Relaxed structures from a DFT study of the 180° domain wall on (11-20) in wurtzite Al0.667Sc0.167Ga0.167N

They can include metastable forms and reference structures, such as a clean host or a free molecule. Learned potentials proposed many of the starting structures, and made any amorphous part.

The alloy with the wall at one place (Al80Ga20N120Sc20), relaxed in r2SCAN+rVV10:
240
Lattice="10.1013 0 -0.0009 0 11.0443 0.0032 -0.0025 2.7672 23.993" pbc="T T T"
N 7.975 8.645 0.715
N 0.305 4.865 0.826
Al 2.224 4.869 0.806
Al 7.333 4.868 0.765
N 5.431 5.063 0.8
N 2.725 8.63 0.81
Sc 10.065 8.589 0.779
Ga 7.355 10.422 0.828
Al 2.274 10.469 0.813
N 0.382 10.6 0.834
N 7.867 3.029 0.863
N 2.722 3.058 0.857
Sc 4.852 3.116 0.94
Al 9.852 3.064 0.865
Al 4.696 8.572 0.889
N 5.358 10.288 0.943
N 2.875 5.835 2.265
Al 4.759 5.843 2.343
N 7.97 5.759 2.253
N 2.817 0.281 2.387
Al 9.854 0.32 2.418
Al 7.348 2.046 2.442
N 0.318 2.142 2.438
Al 2.221 2.085 2.406
Al 9.819 5.761 2.388
N 5.234 7.662 2.449
Sc 7.335 7.694 2.378
N 0.31 7.54 2.542
Ga 2.266 7.66 2.455
Ga 4.775 11.287 2.471
N 7.957 11.303 2.451
N 5.475 2.02 2.565
N 5.292 4.773 3.821
N 7.95 2.837 4.03
N 2.884 2.888 3.99
Al 4.79 2.954 4.033
Al 9.819 2.967 4.039
N 0.092 4.84 4.036
Sc 2.231 4.84 3.962
Sc 7.431 4.82 3.981
N 2.867 8.63 4.049
Al 4.78 8.616 4.03
Al 2.258 10.443 3.983
N 5.418 10.387 4.05
Al 7.318 10.437 4.043
N 0.354 10.468 4.016
Ga 9.832 8.594 4.074
N 7.902 8.653 4.136
Al 4.807 11.347 5.549
N 2.916 11.379 5.478
N 0.362 2.109 5.614
Al 2.277 2.1 5.593
N 5.39 2.113 5.634
Al 7.304 2.083 5.617
Sc 4.84 5.795 5.559
Ga 2.235 7.635 5.634
N 5.437 7.761 5.568
N 7.907 11.339 5.607
Al 9.808 11.35 5.594
N 2.771 5.772 5.682
Al 9.792 5.805 5.651
N 7.883 5.901 5.729
N 0.296 7.607 5.655
Al 7.319 7.716 5.654
N 7.946 3.028 7.144
N 5.405 10.443 7.077
N 2.846 3.021 7.208
Al 4.784 3.019 7.199
Al 9.849 3.021 7.18
N 5.485 4.745 7.168
Al 7.355 4.849 7.213
N 0.279 4.862 7.22
Al 2.203 4.858 7.222
Ga 4.794 8.606 7.182
N 7.866 8.629 7.199
Ga 9.805 8.576 7.239
Sc 2.28 10.423 7.193
Al 7.321 10.433 7.159
N 0.204 10.466 7.196
N 2.853 8.466 7.258
N 0.344 2.091 8.744
Al 7.322 2.177 8.725
N 2.805 5.821 8.723
Al 2.262 2.095 8.815
N 5.43 2.278 8.81
Sc 4.877 5.802 8.806
N 7.842 5.792 8.802
Al 9.787 5.81 8.785
N 0.325 7.614 8.836
Al 2.237 7.614 8.81
Ga 7.315 7.686 8.784
N 5.381 7.802 8.84
N 7.825 11.347 8.774
Al 9.787 11.332 8.794
Sc 4.907 11.336 8.859
N 2.839 11.357 8.926
N 7.916 3.14 10.207
Ga 9.843 3.061 10.339
N 0.344 10.379 10.339
N 2.889 2.891 10.415
Al 4.788 3.023 10.431
N 0.228 4.945 10.372
Al 7.296 4.887 10.394
N 2.831 8.556 10.392
Al 4.741 8.565 10.432
N 7.986 8.575 10.363
Al 9.871 8.553 10.402
Al 2.245 10.386 10.424
Al 7.349 10.351 10.368
Sc 2.281 4.861 10.456
N 5.472 10.281 10.547
N 5.376 4.813 10.566
N 8.028 11.271 11.797
Sc 7.451 2.138 11.927
Al 9.794 5.844 11.932
N 5.286 7.598 11.931
Ga 7.276 7.589 11.869
Al 9.911 11.305 11.897
Al 2.272 2.044 11.981
N 0.309 2.079 11.962
N 5.346 2.091 11.96
Al 4.784 5.812 12.039
N 7.877 5.765 11.956
N 0.34 7.631 11.967
Al 2.28 7.637 11.975
N 2.791 11.28 12.009
Ga 4.804 11.309 12.016
N 2.874 5.887 12.123
N 9.904 4.797 13.495
N 7.308 8.517 13.535
Al 0.409 3.045 13.612
N 2.34 3.058 13.619
Al 7.994 4.825 13.624
Al 5.42 8.542 13.576
Al 0.479 8.628 13.602
N 2.403 8.585 13.607
Sc 7.92 10.418 13.629
N 10.038 10.409 13.559
Ga 5.476 3.045 13.661
Al 2.974 4.845 13.684
N 4.885 4.853 13.651
Al 2.945 10.378 13.66
N 4.901 10.364 13.736
N 7.451 3.068 13.76
N 4.908 7.537 15.082
Al 2.994 7.623 15.121
N 9.989 7.768 15.149
Al 2.937 2.147 15.178
N 4.832 2.138 15.231
N 9.913 2.189 15.218
N 7.407 5.639 15.205
Al 5.483 5.73 15.179
Sc 0.393 5.777 15.203
N 2.457 5.795 15.235
Sc 7.921 7.633 15.228
Ga 0.451 11.376 15.167
N 2.397 11.383 15.152
Al 5.443 11.399 15.249
Al 8.002 2.178 15.298
N 7.329 11.474 15.322
N 4.871 4.834 16.74
N 2.487 8.671 16.65
Al 2.943 10.521 16.739
Al 0.421 3.022 16.836
N 2.333 3.033 16.758
Al 5.469 3.029 16.796
Al 2.966 4.82 16.789
Al 7.979 4.832 16.815
Ga 0.479 8.636 16.77
Sc 5.342 8.605 16.833
Ga 7.997 10.482 16.85
N 9.954 10.475 16.802
N 4.824 10.596 16.817
N 7.38 3.04 16.879
N 9.867 4.791 16.924
N 7.416 8.648 16.948
Al 2.935 2.148 18.34
N 4.846 2.131 18.339
Ga 5.47 5.755 18.349
N 7.431 5.897 18.275
N 2.286 11.423 18.253
N 9.91 2.13 18.415
N 2.303 5.587 18.373
Al 0.418 5.717 18.423
Sc 2.786 7.583 18.42
N 10.018 7.603 18.406
Al 8.057 7.679 18.407
Al 0.41 11.375 18.361
Al 5.496 11.4 18.372
Al 7.996 13.158 18.426
N 4.842 7.568 18.535
N 7.399 11.375 18.454
Al 5.442 2.965 19.913
N 4.846 4.747 19.891
N 4.973 10.439 19.905
N 9.94 10.406 19.901
N 7.346 2.907 19.999
Al 0.434 3.031 19.986
N 2.33 2.988 19.969
Al 2.921 4.798 19.968
Sc 7.957 4.877 20.003
N 10.037 4.867 20.04
Al 0.364 8.561 20.024
Ga 5.539 8.601 20.012
N 7.527 8.567 20.015
Al 8.013 10.427 19.971
Sc 2.899 10.453 19.983
N 2.223 8.535 20.129
N 4.782 13.112 21.41
Ga 0.419 11.353 21.54
N 7.448 11.355 21.536
Al 0.466 5.818 21.592
N 2.41 5.824 21.569
Sc 5.356 5.898 21.556
N 9.933 7.607 21.585
Al 2.915 7.695 21.636
Al 8.042 7.667 21.615
N 4.79 7.877 21.644
Ga 5.483 11.329 21.565
Al 2.914 13.185 21.562
Al 8.009 13.165 21.589
N 9.918 13.231 21.593
N 7.43 5.899 21.711
N 2.34 11.417 21.715
N 9.983 10.283 23.022
Sc 5.338 3.014 23.142
Al 0.433 3.144 23.14
N 2.404 3.102 23.123
N 7.456 3.111 23.11
Al 0.424 8.533 23.117
N 7.402 8.584 23.108
Ga 8.035 10.388 23.09
Al 2.882 4.919 23.178
N 4.763 4.921 23.184
Al 8.022 4.899 23.18
N 9.967 4.934 23.168
N 2.331 8.589 23.176
Al 5.48 8.716 23.158
Al 2.899 10.397 23.177
N 4.828 10.465 23.207

The alloy with the wall at one place (Al80Ga20N120Sc20), relaxed in r2SCAN+rVV10:
240
Lattice="10.1013 0 -0.0087 0 11.0443 0.0033 -0.021 2.7674 23.9961" pbc="T T T"
N 0.345 4.749 0.699
N 8.003 8.481 0.749
N 2.831 3.038 0.808
Al 9.82 3.015 0.834
Ga 4.815 3.066 0.842
Al 2.246 4.829 0.84
N 5.381 4.891 0.849
N 2.81 8.606 0.797
Al 4.735 8.572 0.805
Al 9.891 8.579 0.775
N 0.276 10.398 0.8
Al 2.241 10.394 0.843
Sc 7.434 10.393 0.838
Al 7.311 4.813 0.856
N 5.311 10.357 0.915
N 7.902 3.061 0.963
N 5.273 7.544 2.267
N 2.826 0.327 2.356
Al 4.744 0.336 2.391
Ga 9.863 0.333 2.427
Al 2.257 2.139 2.384
N 5.398 2.118 2.426
N 0.361 2.195 2.431
N 7.905 5.62 2.41
Sc 9.953 5.741 2.407
N 2.754 5.783 2.435
Al 4.713 5.761 2.373
Sc 7.344 7.563 2.398
Al 2.258 7.686 2.356
N 0.346 7.761 2.38
N 7.942 0.425 2.526
Al 7.307 2.174 2.493
N 5.37 4.841 3.916
N 2.802 8.661 3.879
Al 2.263 10.472 3.942
N 2.873 3.013 3.967
Al 4.778 3.027 3.979
Al 9.827 3.009 4.05
Al 2.262 4.791 4.032
Al 7.295 4.837 3.989
Sc 4.862 8.603 3.984
Ga 9.81 8.627 4.022
N 5.354 10.594 3.979
N 7.907 3.04 4.079
N 7.816 8.643 4.119
N 0.358 10.466 4.052
Ga 7.291 10.51 4.055
N 0.383 4.77 4.162
N 7.93 5.862 5.449
N 2.896 11.412 5.455
Al 4.778 11.414 5.543
N 0.351 2.091 5.608
Al 2.257 2.136 5.557
Al 7.297 2.107 5.614
N 5.379 2.153 5.553
N 2.823 5.603 5.621
Ga 4.779 5.7 5.567
Al 9.817 5.775 5.594
N 0.208 7.611 5.644
Sc 2.278 7.589 5.576
Al 7.329 7.645 5.649
Al 9.807 11.345 5.592
N 5.411 7.547 5.695
N 7.907 11.367 5.664
Al 4.745 2.992 7.121
N 5.369 4.747 7.122
N 0.235 10.37 7.121
N 5.356 10.449 7.099
N 7.989 2.882 7.173
N 2.81 2.995 7.201
Al 9.861 2.988 7.175
Al 2.181 4.81 7.216
N 0.223 4.862 7.224
Sc 7.427 4.857 7.19
Ga 4.814 8.583 7.229
N 7.868 8.577 7.223
Al 9.77 8.561 7.192
Sc 2.306 10.439 7.19
Al 7.293 10.406 7.171
N 2.877 8.474 7.311
N 5.45 2.081 8.599
Al 7.325 2.081 8.719
Sc 4.768 5.879 8.734
N 7.857 11.318 8.74
Ga 9.807 11.323 8.738
N 0.328 2.162 8.807
Al 2.232 2.158 8.841
N 2.674 5.776 8.798
Al 9.84 5.838 8.817
N 0.292 7.646 8.765
Al 2.179 7.618 8.815
Al 7.331 7.716 8.838
Ga 4.777 11.342 8.769
N 7.937 5.928 8.905
N 5.46 7.827 8.873
N 2.841 11.431 8.916
Sc 4.913 3.017 10.349
N 7.839 3.107 10.253
Al 9.801 3.134 10.317
N 2.79 8.582 10.308
Al 9.852 8.563 10.322
N 0.352 10.313 10.251
Ga 7.292 10.375 10.317
N 2.784 3.087 10.391
N 0.28 4.915 10.388
Al 2.199 4.862 10.384
N 5.464 4.936 10.352
Al 7.362 4.932 10.38
N 7.948 8.575 10.377
Al 4.717 8.678 10.35
Al 2.256 10.388 10.357
N 5.307 10.437 10.403
N 7.394 11.434 11.938
Al 2.9 2.108 12.033
Ga 7.942 2.21 12.01
N 9.91 2.321 11.998
N 2.368 5.825 12.049
Al 8.033 7.586 11.991
N 9.953 7.631 12.011
Al 2.876 7.673 11.965
N 4.773 7.822 11.993
Sc 0.269 11.369 12.015
N 2.379 11.361 11.978
Al 0.389 5.827 12.064
N 7.518 5.782 12.057
Sc 5.385 5.884 12.123
Al 5.447 11.351 12.052
N 4.808 2.025 12.152
N 2.282 8.646 13.436
N 7.31 8.45 13.464
Al 5.438 8.567 13.543
N 2.291 3.014 13.573
Al 0.395 3.09 13.607
Al 2.881 4.813 13.618
Al 8.011 4.846 13.62
N 9.917 4.903 13.626
Al 0.414 8.564 13.578
Ga 2.967 10.451 13.573
Ga 5.437 3.009 13.671
N 7.394 3.053 13.656
N 4.752 4.794 13.749
N 9.875 10.312 13.705
N 4.997 10.422 13.666
Sc 7.825 10.417 13.659
N 4.937 7.532 15.042
Sc 2.807 7.608 15.135
Al 2.906 2.163 15.169
N 9.867 2.176 15.176
N 2.282 5.635 15.201
N 7.335 5.618 15.209
Al 0.412 5.747 15.228
Al 5.429 5.707 15.232
N 0.009 7.614 15.203
Sc 7.969 7.581 15.199
Ga 0.39 11.339 15.238
N 2.348 11.38 15.196
N 4.81 2.129 15.275
Al 7.968 2.159 15.253
Al 5.435 11.408 15.273
N 7.323 11.439 15.391
N 2.245 3.105 16.654
Al 0.368 3.082 16.754
Al 5.467 3.063 16.788
N 7.389 3.058 16.823
Al 2.908 4.86 16.791
N 4.831 4.864 16.831
Al 7.958 4.856 16.81
N 9.866 4.896 16.798
Al 0.408 8.568 16.827
Sc 5.382 8.56 16.777
Ga 2.905 10.428 16.82
N 9.879 10.373 16.816
N 4.834 10.529 16.8
N 2.316 8.577 16.886
N 7.455 8.638 16.91
Al 7.981 10.455 16.865
N 4.886 2.18 18.315
N 7.359 5.819 18.348
Sc 2.82 2.146 18.376
Al 8.019 2.161 18.38
N 9.957 2.183 18.367
Al 0.386 5.791 18.382
N 2.288 5.765 18.391
Al 5.419 5.783 18.392
N 4.738 7.518 18.399
Al 2.861 7.607 18.411
Al 8.019 7.637 18.413
N 9.931 7.624 18.385
N 2.292 11.236 18.443
Ga 0.374 11.318 18.416
Ga 5.471 11.394 18.412
N 7.441 11.395 18.407
Al 7.981 4.914 19.919
N 9.88 4.886 19.936
N 2.307 8.612 19.914
Al 0.364 3.068 20.014
N 7.521 3.06 19.959
Al 2.878 4.888 20.009
N 4.779 5.013 20.001
N 7.495 8.541 19.984
Al 0.394 8.573 19.962
Sc 5.412 8.569 20.02
Al 2.887 10.42 20.004
Ga 7.995 10.414 19.984
N 9.939 10.393 20.037
N 4.781 10.542 20.028
N 2.279 3.097 20.129
Sc 5.43 3.057 20.061
N 7.324 5.905 21.385
Al 8.014 13.125 21.519
N 2.305 5.653 21.623
Ga 0.369 5.767 21.604
Al 5.423 5.851 21.559
Al 8.012 7.652 21.559
N 9.952 7.678 21.567
Al 0.418 11.323 21.593
N 2.298 11.32 21.592
Al 5.404 11.325 21.635
N 7.317 11.348 21.551
N 9.915 13.141 21.574
Sc 2.819 7.63 21.658
Al 2.845 13.149 21.651
N 4.714 13.057 21.701
N 4.865 7.614 21.753
N 7.326 2.948 22.986
Al 0.377 3.062 23.142
N 4.891 4.873 23.12
Sc 7.783 4.895 23.119
Ga 7.987 10.336 23.075
N 9.974 10.39 23.123
N 2.301 3.042 23.197
Ga 5.36 2.993 23.188
Al 2.913 4.812 23.174
N 9.886 4.826 23.194
N 7.387 8.496 23.151
Al 0.397 8.594 23.157
Al 5.445 8.601 23.212
Al 2.886 10.425 23.161
N 4.83 10.381 23.161
N 2.294 8.686 23.314

The alloy with the wall at one place (Al80Ga20N120Sc20), relaxed in r2SCAN+rVV10:
240
Lattice="10.1013 0 0 0 11.0443 0 -0.0417 2.7747 23.9952" pbc="T T T"
N 0.346 4.748 0.698
N 8.003 8.48 0.749
N 2.832 3.037 0.807
Al 9.821 3.014 0.843
Ga 4.816 3.065 0.841
Al 2.247 4.828 0.839
N 5.382 4.89 0.848
N 2.811 8.605 0.797
Al 4.736 8.571 0.803
Al 9.891 8.579 0.784
N 0.276 10.398 0.8
Al 2.241 10.394 0.843
Sc 7.436 10.392 0.837
Al 7.312 4.813 0.857
N 5.312 10.356 0.913
N 7.903 3.06 0.963
N 5.274 7.542 2.265
N 2.826 0.326 2.357
Al 4.745 0.335 2.389
Ga 9.863 0.333 2.436
Al 2.258 2.138 2.383
N 5.398 2.116 2.425
N 0.361 2.195 2.432
N 7.905 5.619 2.411
Sc 9.953 5.741 2.414
N 2.755 5.783 2.434
Al 4.713 5.759 2.371
Sc 7.345 7.563 2.399
Al 2.257 7.685 2.355
N 0.345 7.761 2.381
N 7.942 0.424 2.526
Al 7.308 2.174 2.494
N 5.37 4.839 3.913
N 2.8 8.659 3.88
Al 2.263 10.471 3.945
N 2.873 3.013 3.966
Al 4.778 3.025 3.978
Al 2.262 4.791 4.031
Al 7.295 4.837 3.991
Sc 4.861 8.601 3.982
Ga 9.809 8.627 4.032
N 5.354 10.592 3.977
N 7.907 3.04 4.082
Al 9.827 3.01 4.06
N 7.815 8.643 4.121
N 0.358 10.466 4.053
Ga 7.291 10.51 4.056
N 0.383 4.771 4.161
N 7.926 5.863 5.451
N 2.894 11.41 5.459
Al 4.775 11.413 5.539
N 0.348 2.093 5.612
Al 2.254 2.133 5.552
N 5.38 2.149 5.55
Al 7.298 2.106 5.618
N 2.823 5.604 5.621
Ga 4.781 5.697 5.562
Al 9.812 5.778 5.598
N 0.205 7.614 5.648
Sc 2.275 7.59 5.577
Al 9.808 11.346 5.6
N 5.409 7.545 5.69
Al 7.326 7.645 5.65
N 7.908 11.364 5.664
Al 4.74 2.992 7.116
N 5.374 4.734 7.114
N 0.24 10.369 7.124
N 5.358 10.441 7.089
N 7.988 2.883 7.182
N 2.815 3 7.191
Al 9.856 2.991 7.194
Al 2.169 4.807 7.212
N 0.222 4.859 7.215
Sc 7.425 4.854 7.199
Ga 4.806 8.584 7.224
N 7.867 8.581 7.229
Al 9.763 8.566 7.211
Sc 2.309 10.436 7.204
Al 7.289 10.407 7.177
N 2.878 8.475 7.315
N 5.415 2.085 8.593
Al 7.318 2.079 8.718
Sc 4.751 5.888 8.694
Ga 4.82 11.341 8.748
N 7.826 11.334 8.721
Ga 9.818 11.359 8.706
Al 2.264 2.13 8.796
N 0.349 2.155 8.784
N 2.629 5.78 8.782
Al 9.868 5.854 8.795
Al 2.182 7.604 8.79
N 0.275 7.651 8.752
Al 7.332 7.688 8.814
N 5.435 7.799 8.83
N 7.922 5.922 8.9
N 2.838 11.423 8.908
N 7.454 3.123 10.321
N 9.911 10.318 10.334
Sc 5.332 3.039 10.411
Al 0.434 3.122 10.435
N 9.999 4.915 10.445
Al 0.387 8.567 10.417
N 2.309 8.592 10.4
Ga 7.936 10.382 10.403
N 2.389 3.075 10.455
Al 2.824 4.906 10.465
N 4.718 4.94 10.46
Al 8.062 4.889 10.465
N 7.405 8.549 10.488
Al 5.487 8.661 10.471
Al 2.963 10.379 10.462
N 4.885 10.414 10.474
Al 2.895 7.7 11.944
N 7.334 11.437 11.897
Al 2.919 2.125 12.029
Ga 7.986 2.21 11.955
N 9.931 2.296 12
Al 0.408 5.823 12.041
N 7.516 5.766 12.032
Al 8.034 7.601 11.974
N 9.93 7.647 12.001
N 4.769 7.831 11.974
Sc 0.368 11.342 12.003
Al 5.435 11.343 12.018
N 2.432 11.354 11.979
N 4.793 2.038 12.128
N 2.335 5.842 12.057
Sc 5.413 5.871 12.086
N 2.289 8.647 13.446
N 7.316 8.448 13.479
N 2.297 3.016 13.577
N 7.413 3.037 13.637
Al 0.396 3.085 13.617
Al 2.885 4.82 13.622
Al 8.013 4.837 13.618
N 9.921 4.902 13.628
Al 0.413 8.566 13.584
Al 5.438 8.562 13.554
Ga 2.988 10.447 13.601
Sc 7.821 10.429 13.635
Ga 5.45 3.01 13.659
N 4.764 4.807 13.731
N 9.88 10.322 13.701
N 5.011 10.425 13.667
N 4.935 7.532 15.047
Sc 2.807 7.606 15.139
Al 2.913 2.167 15.17
Al 7.972 2.158 15.244
N 9.872 2.175 15.19
N 2.285 5.633 15.204
N 7.338 5.615 15.203
Al 0.414 5.744 15.222
Al 5.433 5.709 15.224
N 0.015 7.614 15.202
Sc 7.974 7.58 15.204
Ga 0.391 11.34 15.235
N 2.351 11.385 15.202
N 4.819 2.133 15.265
Al 5.446 11.409 15.269
N 7.333 11.435 15.382
N 2.251 3.105 16.657
Al 0.373 3.083 16.756
Al 5.472 3.064 16.783
N 7.394 3.056 16.818
Al 2.913 4.86 16.792
N 4.835 4.865 16.825
Al 7.961 4.854 16.806
N 9.87 4.896 16.805
Al 0.413 8.568 16.828
Sc 5.385 8.563 16.778
Ga 2.909 10.429 16.823
N 9.883 10.373 16.822
N 4.838 10.533 16.797
N 2.319 8.579 16.889
N 7.457 8.638 16.914
Al 7.985 10.454 16.86
N 4.89 2.181 18.31
N 7.362 5.818 18.345
Sc 2.824 2.146 18.377
Al 8.022 2.16 18.377
N 9.96 2.183 18.376
Al 0.389 5.791 18.38
N 2.291 5.766 18.391
Al 5.423 5.783 18.389
N 4.741 7.518 18.399
Al 2.864 7.607 18.412
Al 8.022 7.636 18.413
N 9.934 7.624 18.393
N 2.295 11.237 18.445
Ga 0.377 11.317 18.415
Ga 5.475 11.395 18.409
N 7.445 11.394 18.404
Al 7.983 4.913 19.917
N 9.882 4.886 19.943
N 2.31 8.612 19.915
Al 0.367 3.067 20.014
N 7.524 3.059 19.957
Al 2.881 4.888 20.008
N 4.782 5.013 19.998
N 7.498 8.541 19.984
Al 0.396 8.573 19.961
Sc 5.415 8.569 20.02
Al 2.889 10.42 20.005
Ga 7.998 10.414 19.982
N 9.941 10.393 20.044
N 4.784 10.542 20.026
N 2.281 3.097 20.13
Sc 5.433 3.057 20.058
N 7.326 5.905 21.384
N 7.319 11.348 21.55
Al 8.017 13.125 21.517
N 2.307 5.653 21.622
Ga 0.371 5.766 21.603
Al 5.426 5.85 21.557
Al 8.014 7.651 21.559
N 9.954 7.678 21.576
Al 0.419 11.322 21.592
N 2.3 11.32 21.592
Al 5.406 11.324 21.634
N 9.917 13.141 21.582
Sc 2.821 7.629 21.658
Al 2.847 13.148 21.65
N 4.716 13.057 21.699
N 4.867 7.613 21.753
N 7.328 2.948 22.985
Al 0.378 3.061 23.142
N 4.893 4.872 23.118
Sc 7.784 4.895 23.118
Ga 7.988 10.336 23.074
N 9.975 10.389 23.131
N 2.302 3.041 23.197
Ga 5.361 2.992 23.187
Al 2.915 4.811 23.174
N 9.886 4.826 23.202
N 7.388 8.495 23.151
Al 0.398 8.594 23.157
Al 5.447 8.601 23.211
Al 2.887 10.425 23.161
N 4.831 10.38 23.16
N 2.295 8.685 23.314

The alloy with the wall at one place (Al80Ga20N120Sc20), relaxed in r2SCAN+rVV10:
240
Lattice="10.1013 0 0 0 11.0443 0 -0.0417 2.7747 23.9952" pbc="T T T"
N 0.351 4.749 0.704
N 2.837 3.039 0.813
Al 9.826 3.015 0.848
Ga 4.821 3.067 0.847
Al 2.252 4.83 0.845
N 8.008 8.482 0.754
N 2.816 8.606 0.803
Al 4.741 8.573 0.809
Al 9.897 8.58 0.789
N 0.282 10.399 0.805
Al 2.247 10.395 0.848
Sc 7.441 10.394 0.843
Al 7.316 4.814 0.86
N 5.387 4.892 0.853
N 5.316 10.358 0.919
N 7.908 3.062 0.968
N 5.279 7.544 2.27
N 2.832 0.328 2.362
Al 4.75 0.338 2.395
Ga 9.869 0.334 2.44
Al 2.263 2.14 2.389
N 5.404 2.119 2.432
N 0.367 2.196 2.435
N 7.911 5.62 2.413
Sc 9.959 5.742 2.419
N 2.76 5.784 2.44
Al 4.718 5.761 2.377
Sc 7.35 7.564 2.402
Al 2.263 7.686 2.362
N 0.352 7.762 2.384
N 7.949 0.426 2.53
Al 7.313 2.176 2.498
N 5.375 4.843 3.92
N 2.807 8.661 3.886
Al 2.268 10.473 3.948
N 2.879 3.015 3.971
Al 4.784 3.028 3.985
Al 2.267 4.793 4.038
Al 7.301 4.838 3.991
Sc 4.867 8.605 3.985
Ga 9.817 8.627 4.035
N 5.361 10.596 3.983
N 7.912 3.041 4.086
Al 9.832 3.01 4.063
N 7.823 8.645 4.12
N 0.364 10.467 4.056
Ga 7.298 10.511 4.058
N 0.389 4.77 4.165
N 7.936 5.865 5.448
N 2.902 11.413 5.461
Al 4.784 11.415 5.547
N 0.356 2.092 5.612
Al 2.262 2.137 5.559
Al 7.303 2.107 5.621
N 5.385 2.154 5.56
N 2.826 5.607 5.628
Ga 4.782 5.704 5.568
Al 9.824 5.776 5.605
N 0.218 7.61 5.646
Sc 2.287 7.594 5.587
Al 7.334 7.647 5.649
Al 9.812 11.345 5.605
N 5.415 7.551 5.694
N 7.913 11.367 5.666
Al 4.755 2.993 7.129
N 5.369 4.75 7.121
N 0.24 10.369 7.123
N 5.365 10.452 7.101
N 7.99 2.883 7.183
N 2.817 2.997 7.202
Al 9.861 2.984 7.189
Al 2.184 4.813 7.225
N 0.227 4.858 7.225
Sc 7.429 4.856 7.186
Ga 4.822 8.585 7.232
N 7.878 8.578 7.22
Al 9.782 8.559 7.205
Sc 2.311 10.445 7.199
Al 7.303 10.407 7.175
N 2.883 8.482 7.328
N 5.459 2.098 8.621
Al 7.341 2.083 8.738
Sc 4.779 5.865 8.739
N 7.855 11.31 8.743
N 0.324 2.151 8.804
Al 2.222 2.158 8.822
N 2.672 5.774 8.812
Al 9.839 5.835 8.817
N 0.299 7.645 8.77
Al 2.195 7.621 8.828
Al 7.342 7.715 8.825
Ga 4.799 11.348 8.767
Ga 9.812 11.305 8.757
N 7.931 5.919 8.899
N 5.467 7.819 8.862
N 2.858 11.436 8.922
N 0.423 10.28 10.245
N 7.894 3.09 10.297
Sc 4.828 3.009 10.361
N 2.742 3.108 10.383
Al 9.815 3.098 10.365
N 0.248 4.925 10.405
Al 2.156 4.902 10.427
N 5.5 4.907 10.363
Al 7.365 4.921 10.393
N 2.85 8.549 10.37
Al 9.836 8.54 10.355
Al 4.756 8.646 10.379
N 7.952 8.569 10.388
Al 2.294 10.381 10.371
N 5.315 10.448 10.423
Ga 7.284 10.402 10.36
N 7.966 11.391 11.838
Ga 7.361 2.133 11.925
Al 2.233 2.182 11.94
N 0.321 2.304 11.941
N 0.272 7.625 11.937
Al 2.208 7.625 11.895
Al 7.311 7.646 11.895
N 5.396 7.821 11.892
Sc 10.039 11.343 11.942
N 2.775 11.389 11.941
N 2.743 5.811 12
N 7.825 5.812 12.006
Al 9.791 5.836 11.979
Sc 4.881 5.863 12.031
Al 4.75 11.335 11.989
N 5.368 2.016 12.059
N 7.383 8.492 13.543
N 2.302 8.652 13.453
N 2.324 3.024 13.619
Al 0.393 3.108 13.638
Al 2.891 4.796 13.646
N 9.892 4.895 13.643
Al 0.396 8.581 13.605
Al 5.472 8.59 13.576
Sc 7.803 10.455 13.645
Ga 5.455 3.01 13.705
N 7.444 3.038 13.662
Al 7.976 4.825 13.651
N 9.895 10.325 13.732
Ga 2.907 10.434 13.651
N 4.978 10.424 13.665
N 4.789 4.78 13.77
N 4.93 7.532 15.027
Sc 2.811 7.602 15.128
Al 2.915 2.164 15.184
N 9.878 2.178 15.2
N 2.283 5.631 15.203
N 7.334 5.623 15.22
Al 0.415 5.743 15.215
Al 5.444 5.715 15.229
N 0.027 7.61 15.209
Sc 8 7.582 15.22
N 2.337 11.39 15.229
N 4.812 2.119 15.278
Al 7.983 2.16 15.258
Ga 0.381 11.345 15.251
Al 5.441 11.403 15.27
N 7.324 11.448 15.402
N 2.255 3.107 16.67
Al 0.377 3.087 16.767
Al 5.474 3.065 16.792
N 7.395 3.061 16.828
Al 2.916 4.862 16.798
N 4.837 4.868 16.832
Al 7.965 4.857 16.817
N 9.873 4.899 16.808
Al 0.42 8.569 16.836
Sc 5.385 8.554 16.775
Ga 2.911 10.423 16.84
N 9.88 10.371 16.837
N 4.84 10.524 16.802
N 2.326 8.574 16.888
N 7.454 8.639 16.926
Al 7.981 10.454 16.87
N 4.893 2.18 18.317
Sc 2.827 2.146 18.387
Al 8.023 2.162 18.385
N 9.962 2.184 18.384
Al 0.392 5.793 18.384
N 2.294 5.767 18.396
Al 5.426 5.783 18.395
N 7.366 5.821 18.354
N 4.744 7.518 18.401
Al 2.867 7.607 18.415
Al 8.024 7.639 18.422
N 9.937 7.625 18.399
Ga 0.377 11.317 18.424
Ga 5.478 11.393 18.414
N 7.447 11.396 18.414
N 2.296 11.236 18.454
Al 7.987 4.915 19.924
N 9.886 4.887 19.949
N 2.313 8.613 19.918
Al 0.37 3.069 20.021
N 7.527 3.061 19.965
Al 2.884 4.889 20.013
N 4.785 5.014 20.005
N 7.501 8.542 19.993
Al 0.399 8.574 19.967
Sc 5.419 8.57 20.023
Al 2.893 10.42 20.013
Ga 8.001 10.415 19.99
N 4.787 10.543 20.032
N 2.285 3.098 20.137
Sc 5.437 3.057 20.064
N 9.945 10.394 20.054
N 7.33 5.906 21.391
Al 8.021 13.126 21.524
N 2.311 5.654 21.628
Ga 0.376 5.767 21.608
Al 5.43 5.852 21.563
Al 8.018 7.652 21.566
N 9.958 7.678 21.582
Al 0.423 11.323 21.599
N 2.304 11.321 21.599
Al 5.41 11.325 21.639
N 7.323 11.349 21.557
N 9.921 13.142 21.589
Sc 2.826 7.631 21.663
Al 2.851 13.15 21.657
N 4.72 13.058 21.705
N 4.872 7.615 21.756
N 7.332 2.949 22.991
Al 0.383 3.063 23.147
N 4.898 4.874 23.125
Sc 7.789 4.896 23.124
Ga 7.993 10.337 23.08
N 9.98 10.39 23.138
N 2.307 3.043 23.203
Ga 5.366 2.994 23.193
Al 2.92 4.813 23.179
N 9.891 4.827 23.207
N 7.392 8.497 23.156
Al 0.403 8.595 23.162
Al 5.451 8.602 23.215
Al 2.891 10.426 23.168
N 4.836 10.382 23.166
N 2.3 8.687 23.319
